Relaxed structures from a DFT study of Cd on In's site at the coherent twin boundary on (111) in InP (F-43m); a rotation twin

They can include metastable forms, forms that only their symmetry keeps from distorting, and reference structures, such as a clean host or a free molecule. Many lattices were held, and may come from another functional. Learned potentials proposed many of the starting structures, and made any amorphous part.

A periodic cell with the fault and a point defect at one site (1 Cd, 119 In and 120 P atoms, charge -1), relaxed in r2SCAN:
240
Lattice="12.6145 -7.283 0 0 14.566 0 0 0 34.3467" pbc="T T T"
P 6.311 -3.644 2.565
P 10.522 -3.648 2.561
P 4.2 -0.006 2.561
P 8.412 -0.002 2.569
P 2.097 3.635 2.561
P 6.308 3.638 2.565
P 10.515 3.648 2.561
P 0.003 7.282 2.565
P 4.207 7.281 2.569
P 8.419 7.277 2.56
P 2.105 10.93 2.56
P 0.001 14.563 2.556
In 8.419 -4.861 3.409
In 2.076 -1.199 3.417
In 6.302 -1.213 3.412
In 10.516 -1.224 3.412
In 0.002 2.392 3.418
In 4.2 2.422 3.409
In 8.418 2.431 3.412
In 2.104 6.059 3.412
In 6.317 6.07 3.412
In 10.543 6.084 3.418
In 0.003 9.716 3.409
In 4.201 9.714 3.412
P 8.414 -4.859 5.993
P 2.111 -1.22 6.003
P 6.31 -1.218 5.995
P 10.515 -1.215 5.995
P 0.002 2.433 6.004
P 4.204 2.423 5.994
P 8.41 2.425 5.996
P 2.103 6.068 5.995
P 6.308 6.065 5.995
P 10.507 6.063 6.004
P 0.002 9.711 5.994
P 4.209 9.708 5.995
In 8.413 -2.431 6.85
In 6.307 1.211 6.85
In 10.514 1.214 6.85
In 4.205 4.852 6.85
In 2.104 8.497 6.85
In 6.311 8.493 6.85
In 10.518 -6.073 6.853
In 4.209 -2.431 6.858
In 2.1 1.209 6.853
In 0.002 4.855 6.858
In 8.409 4.852 6.858
In 0.002 12.141 6.853
P 4.207 -2.43 9.445
P 8.41 -2.429 9.439
P 2.103 1.212 9.442
P 6.307 1.212 9.439
P 10.512 1.213 9.439
P 0 4.856 9.446
P 4.204 4.854 9.439
P 8.408 4.853 9.446
P 2.103 8.496 9.439
P 6.308 8.495 9.439
P 10.512 8.495 9.442
P 0 12.136 9.442
In 6.309 -1.215 10.294
In 10.511 -1.214 10.294
In 0 2.426 10.294
In 4.205 2.426 10.293
In 8.409 2.425 10.294
In 2.103 6.069 10.294
In 6.305 6.068 10.294
In 10.512 6.067 10.293
In 0 9.709 10.293
In 4.205 9.708 10.294
In 8.41 9.709 10.293
In 2.103 13.35 10.293
P 8.408 -4.855 12.872
P 2.101 -1.214 12.873
P 6.307 -1.213 12.873
P 10.51 -1.213 12.873
P -0.001 2.428 12.873
P 4.204 2.428 12.872
P 8.408 2.427 12.873
P 2.102 6.07 12.873
P 6.305 6.07 12.873
P 10.511 6.069 12.873
P -0.001 9.71 12.872
P 4.204 9.71 12.873
In 12.613 -7.283 13.729
In 6.306 -3.641 13.729
In 10.511 -3.641 13.729
In 4.203 0 13.729
In 8.408 0 13.731
In 12.613 0 13.729
In 2.101 3.642 13.729
In 6.306 3.642 13.729
In 10.511 3.641 13.729
In 4.204 7.283 13.731
In 8.408 7.283 13.729
In 2.101 10.924 13.729
P 12.612 -7.282 16.306
P 6.305 -3.64 16.306
P 10.51 -3.64 16.306
P 4.203 0.001 16.306
P 8.407 0.001 16.307
P 12.612 0.001 16.306
P 2.1 3.643 16.306
P 6.305 3.643 16.306
P 10.51 3.643 16.306
P 4.203 7.284 16.307
P 8.408 7.284 16.306
P 2.1 10.926 16.306
In 10.51 -6.068 17.166
In 4.203 -2.426 17.166
In 8.407 -2.427 17.166
In 12.612 -2.426 17.166
In 2.1 1.215 17.166
In 6.305 1.216 17.166
In 10.51 1.215 17.166
In 4.203 4.856 17.166
In 8.407 4.857 17.166
In 12.612 4.857 17.166
In 2.1 8.498 17.166
In 6.305 8.499 17.166
P 10.51 -6.067 19.741
P 4.203 -2.425 19.741
P 8.408 -2.426 19.741
P 12.613 -2.425 19.741
P 2.101 1.216 19.741
P 6.305 1.216 19.74
P 10.51 1.216 19.741
P 4.203 4.857 19.741
P 8.408 4.858 19.741
P 12.613 4.857 19.741
P 2.1 8.499 19.74
P 6.306 8.499 19.741
In 8.408 -4.853 20.604
In 12.612 -4.853 20.603
In 2.1 -1.212 20.603
In 6.305 -1.211 20.602
In 10.51 -1.212 20.603
In 4.203 2.43 20.604
In 8.408 2.429 20.602
In 12.612 2.43 20.604
In 2.101 6.071 20.602
In 6.305 6.072 20.603
In 10.51 6.071 20.603
In 4.202 9.713 20.602
P 8.409 -4.853 23.175
P 2.101 -1.211 23.174
P 6.306 -1.21 23.173
P 10.51 -1.212 23.173
P -0.001 2.43 23.174
P 4.204 2.43 23.175
P 8.41 2.429 23.173
P 2.103 6.071 23.173
P 6.306 6.073 23.174
P 10.511 6.072 23.174
P -0.001 9.713 23.175
P 4.203 9.712 23.173
In 6.304 -3.638 24.04
In 10.512 -3.639 24.044
In -0.001 0.002 24.045
In 4.203 0.002 24.044
In 8.409 0.002 24.045
In 2.101 3.644 24.044
In 6.308 3.645 24.041
In 10.511 3.644 24.044
In -0.001 7.283 24.041
In 4.204 7.285 24.045
In 8.409 7.285 24.044
In 2.101 10.927 24.044
P 6.303 -3.637 26.615
P 10.514 -3.642 26.619
P 0 0.002 26.621
P 4.203 0.002 26.619
P 8.41 0.002 26.621
P 2.102 3.641 26.619
P 6.313 3.646 26.616
P 10.514 3.645 26.619
P 0.001 7.279 26.616
P 4.205 7.285 26.621
P 8.413 7.285 26.619
P 2.101 10.928 26.619
In 8.406 -4.851 27.478
In 2.101 -1.211 27.493
In 6.306 -1.211 27.485
In 10.513 -1.216 27.485
In 0.001 2.427 27.494
In 4.21 2.432 27.479
In 8.413 2.431 27.485
In 2.103 6.068 27.485
In 6.31 6.072 27.485
In 10.515 6.071 27.493
In 0.001 9.707 27.479
In 4.203 9.714 27.485
P 8.406 -4.852 30.042
P 4.211 2.43 30.043
P 0.002 9.705 30.042
P 2.096 -1.209 30.057
P 6.304 -1.211 30.053
P 10.514 -1.22 30.053
P 0.001 2.418 30.058
P 8.416 2.431 30.053
P 2.104 6.063 30.053
P 6.314 6.072 30.053
P 10.522 6.074 30.057
P 4.201 9.714 30.053
In 10.502 -6.063 30.941
In 4.196 -2.422 30.919
In 8.406 -2.429 30.913
In 2.115 1.22 30.943
In 6.311 1.219 30.914
In 10.518 1.209 30.914
In 0.002 4.843 30.919
In 4.212 4.854 30.914
In 8.422 4.861 30.919
In 2.1 8.493 30.913
In 6.307 8.502 30.913
In 0.002 12.126 30.942
P 10.522 -6.074 33.486
P 4.196 -2.422 33.49
P 8.406 -2.424 33.485
P 2.092 1.207 33.486
P 6.316 1.215 33.485
P 10.514 1.204 33.485
P 0.003 4.841 33.49
P 4.214 4.859 33.485
P 8.423 4.86 33.49
P 2.106 8.488 33.485
P 6.302 8.499 33.485
P 0.001 12.149 33.485
In 10.503 -3.671 34.321
In 6.3 -3.637 34.331
In 4.186 0.024 34.32
In 8.412 -0.002 34.336
In 2.117 3.611 34.321
In 6.32 3.645 34.331
In 10.545 3.644 34.321
In 0.003 7.27 34.331
In 4.207 7.282 34.336
In 8.43 7.306 34.32
Cd 12.612 7.282 34.336
In 2.073 10.928 34.32
